Relaxed structures: P-6m2 WC(10-10) on F-43m BAs(110)

6 cells of WC(10-10) on 3 of BAs(110), with [1-210] along [1-1-2]; the film is strained by +0.8% and −2.6% in the plane and +0.6% along its normal. The learned potential PET-MAD placed the film on the substrate, for up to three pairs of terminations. DFT then relaxed up to 6 Å on each side of the interface, with the rest of the substrate held and the rest of the film rigid, and the same atoms of each slab alone.

The interface (42 As, 42 B, 30 C and 30 W atoms), relaxed in r2SCAN+rVV10:
144
Lattice="3.3803 4.7805 0 -6.7606 4.7805 0 0 0 48" pbc="T T F"
As -0.003 1.116 6.707
As -3.384 5.897 6.707
As -0.003 5.897 6.707
B -1.693 2.119 7.233
B -5.073 6.899 7.233
B -1.693 6.899 7.233
As -5.071 3.611 8.548
As -1.69 3.611 8.548
As 1.69 3.611 8.548
B -3.381 4.776 8.533
B -0.001 4.776 8.533
B -3.381 9.556 8.533
As 0.003 1.188 10.234
As -3.378 5.969 10.234
As 0.003 5.969 10.234
B -1.688 2.383 10.251
B -5.068 7.164 10.251
B -1.688 7.164 10.251
B 0 0 11.926
As -5.07 3.585 11.926
As -1.69 3.585 11.926
As 1.69 3.585 11.926
B -3.38 4.78 11.926
B 0 4.78 11.926
As 0 1.195 13.616
B -1.69 2.39 13.616
B 1.69 2.39 13.616
As -3.38 5.976 13.616
As 0 5.976 13.616
B -1.69 7.171 13.616
B 0 0 15.306
As -5.07 3.585 15.306
As -1.69 3.585 15.306
As 1.69 3.585 15.306
B -3.38 4.78 15.306
B 0 4.78 15.306
As 0 1.195 16.996
B -1.69 2.39 16.996
B 1.69 2.39 16.996
As -3.38 5.976 16.996
As 0 5.976 16.996
B -1.69 7.171 16.996
B 0 0 18.687
As -5.07 3.585 18.687
As -1.69 3.585 18.687
As 1.69 3.585 18.687
B -3.38 4.78 18.687
B 0 4.78 18.687
As 0 1.195 20.377
B -1.69 2.39 20.377
B 1.69 2.39 20.377
As -3.38 5.976 20.377
As 0 5.976 20.377
B -1.69 7.171 20.377
B 0 0 22.067
As -5.07 3.585 22.067
As -1.69 3.585 22.067
As 1.69 3.585 22.067
B -3.38 4.78 22.067
B 0 4.78 22.067
As 0 1.195 23.757
B -1.69 2.39 23.757
B 1.69 2.39 23.757
As -3.38 5.976 23.757
As 0 5.976 23.757
B -1.69 7.171 23.757
As -1.66 3.63 25.431
As 1.656 3.557 25.428
As -1.697 8.369 25.432
B 3.342 4.742 25.455
B -3.383 4.782 25.457
B 0.027 4.814 25.455
B 1.581 2.26 27.033
B -1.611 2.471 27.11
As -3.401 5.991 27.142
As 0.093 6.091 27.116
B -1.686 7.141 27.08
As -0.087 1.094 27.183
As 1.546 3.363 28.712
As -5.069 3.601 28.684
As -1.578 3.889 28.684
B -3.413 4.857 28.89
B -3.545 9.287 28.906
B 0.194 5.213 28.958
C 0.51 6.023 30.311
C 1.194 2.24 30.417
C -3.357 5.335 30.418
C 2.92 4.613 30.475
C -1.677 7.729 30.505
C -1.154 3.677 30.565
W -0.818 1.743 31.226
W -3.092 3.308 31.247
W -1.406 5.723 31.245
W 0.869 4.155 31.267
W -5.305 4.985 31.26
W -3.627 7.348 31.25
C 0.309 0.969 32.904
C -1.958 2.535 32.899
C 2.002 3.355 32.913
C -4.2 4.143 32.909
C -0.269 4.936 32.913
C -2.514 6.533 32.907
W 0.02 2.946 33.745
W -2.234 4.536 33.744
W 1.713 5.34 33.745
W -4.483 6.138 33.744
W -0.543 6.929 33.743
W -2.792 8.529 33.745
C 1.15 2.152 35.424
C -1.104 3.745 35.424
C 2.84 4.542 35.424
C -3.357 5.339 35.424
C 0.586 6.136 35.424
C -1.667 7.729 35.424
W -0.825 1.753 36.267
W -3.078 3.347 36.267
W 0.865 4.144 36.267
W -5.332 4.94 36.267
W -1.388 5.737 36.267
W -3.642 7.33 36.267
C 0.302 0.957 37.957
C -1.952 2.551 37.957
C 1.992 3.348 37.957
C -4.205 4.144 37.957
C -0.261 4.941 37.957
C -2.515 6.535 37.957
W 0.02 2.949 38.811
W -2.234 4.543 38.811
W 1.71 5.34 38.811
W -4.487 6.136 38.811
W -0.543 6.933 38.811
W -2.797 8.527 38.811
C 1.146 2.151 40.523
C -1.108 3.744 40.523
C 2.836 4.541 40.523
C -3.361 5.338 40.523
C 0.582 6.135 40.523
C -1.671 7.728 40.523
W -0.826 1.752 41.26
W -3.079 3.346 41.26
W 0.865 4.143 41.26
W -5.333 4.939 41.26
W -1.389 5.736 41.26
W -3.643 7.33 41.26

The strained slab of P-6m2 WC(10-10) alone (30 C and 30 W atoms), relaxed in r2SCAN+rVV10:
60
Lattice="3.3803 4.7805 0 -6.7606 4.7805 0 0 0 24" pbc="T T F"
C 1.132 2.152 6.63
C -1.122 3.745 6.63
C 2.822 4.542 6.63
C -3.375 5.339 6.63
C 0.569 6.136 6.63
C -1.685 7.729 6.63
W -0.84 1.754 7.263
W -3.094 3.347 7.263
W 0.85 4.144 7.263
W -5.347 4.941 7.263
W -1.404 5.737 7.263
W -3.657 7.331 7.263
C 0.287 0.956 8.978
C -1.967 2.55 8.978
C 1.977 3.347 8.978
C -4.22 4.143 8.978
C -0.277 4.94 8.978
C -2.53 6.534 8.978
W 0.005 2.949 9.815
W -2.248 4.542 9.815
W 1.695 5.339 9.815
W -4.502 6.136 9.815
W -0.558 6.932 9.815
W -2.812 8.526 9.815
C 1.133 2.152 11.498
C -1.121 3.745 11.498
C 2.823 4.542 11.498
C -3.374 5.339 11.498
C 0.569 6.136 11.498
C -1.684 7.729 11.498
W -0.842 1.754 12.341
W -3.095 3.347 12.341
W 0.849 4.144 12.341
W -5.349 4.941 12.341
W -1.405 5.737 12.341
W -3.659 7.331 12.341
C 0.285 0.958 14.031
C -1.968 2.551 14.031
C 1.975 3.348 14.031
C -4.222 4.144 14.031
C -0.278 4.941 14.031
C -2.532 6.535 14.031
W 0.003 2.95 14.885
W -2.25 4.543 14.885
W 1.693 5.34 14.885
W -4.504 6.137 14.885
W -0.56 6.933 14.885
W -2.814 8.527 14.885
C 1.129 2.151 16.597
C -1.125 3.745 16.597
C 2.819 4.542 16.597
C -3.378 5.338 16.597
C 0.565 6.135 16.597
C -1.688 7.729 16.597
W -0.843 1.753 17.334
W -3.096 3.346 17.334
W 0.848 4.143 17.334
W -5.35 4.94 17.334
W -1.406 5.736 17.334
W -3.659 7.33 17.334
